Relaxed crystal structures

Tl3Pb4Bi (Pmna), relaxed in r2SCAN+rVV10:
{"group": "Pmna", "cell": {"a": 7.057, "b": 7.066, "c": 9.682}, "sites": [["Tl", "2a", 0, 0, 0], ["Tl", "4g", 0.25, 0.247, 0.25], ["Pb", "2b", 0.5, 0, 0], ["Pb", "2c", 0.5, 0.5, 0], ["Pb", "4g", 0.25, 0.7463, 0.25], ["Bi", "2d", 0, 0.5, 0]]}

Pd4BiAs3 (Imm2), relaxed in r2SCAN+rVV10:
{"group": "Imm2", "cell": {"a": 3.864, "b": 12.001, "c": 6.29}, "sites": [["Pd", "4d", 0, 0.1242, 0], ["Pd", "4d", 0, 0.3477, 0.1242], ["Bi", "2a", 0, 0, 0.4209], ["As", "2b", 0, 0.5, 0.3821], ["As", "4d", 0, 0.2882, 0.7356]]}

Ba3Sn4Bi (Cmc21), relaxed in r2SCAN+rVV10:
{"group": "Cmc2_1", "cell": {"a": 10.995, "b": 9.109, "c": 11.24}, "sites": [["Ba", "4a", 0, 0.6453, 0.25], ["Ba", "8b", 0.2057, -0.0031, -0.0102], ["Sn", "4a", 0, 0.0487, 0.2388], ["Sn", "4a", 0, 0.2998, 0.0569], ["Sn", "8b", 0.1929, 0.2834, 0.24], ["Bi", "4a", 0, 0.3179, 0.4449]]}

Mg3Pd4Bi (R-3m), relaxed in r2SCAN+rVV10:
{"group": "R-3m", "cell": {"a": 4.539, "c": 22.613}, "sites": [["Mg", "3a", 0, 0, 0], ["Mg", "6c", 0, 0, 0.2536], ["Pd", "6c", 0, 0, 0.1185], ["Pd", "6c", 0, 0, 0.372], ["Bi", "3b", 0, 0, 0.5]]}

Mg3Pd4Bi (Im-3m), relaxed in r2SCAN+rVV10:
{"group": "Im-3m", "cell": {"a": 6.455}, "sites": [["Bi", "2a", 0, 0, 0], ["Mg", "6b", 0, 0.5, 0.5], ["Pd", "8c", 0.25, 0.25, 0.25]]}

Li4Mg3Bi (Im-3m), relaxed in r2SCAN+rVV10:
{"group": "Im-3m", "cell": {"a": 6.852}, "sites": [["Bi", "2a", 0, 0, 0], ["Mg", "6b", 0, 0.5, 0.5], ["Li", "8c", 0.25, 0.25, 0.25]]}

BiSn4Te3 (I4/mmm), relaxed in r2SCAN+rVV10:
{"group": "I4/mmm", "cell": {"a": 6.286, "c": 12.689}, "sites": [["Bi", "2a", 0, 0, 0], ["Sn", "4c", 0, 0.5, 0], ["Sn", "4e", 0, 0, 0.2488], ["Te", "2b", 0, 0, 0.5], ["Te", "4d", 0, 0.5, 0.25]]}
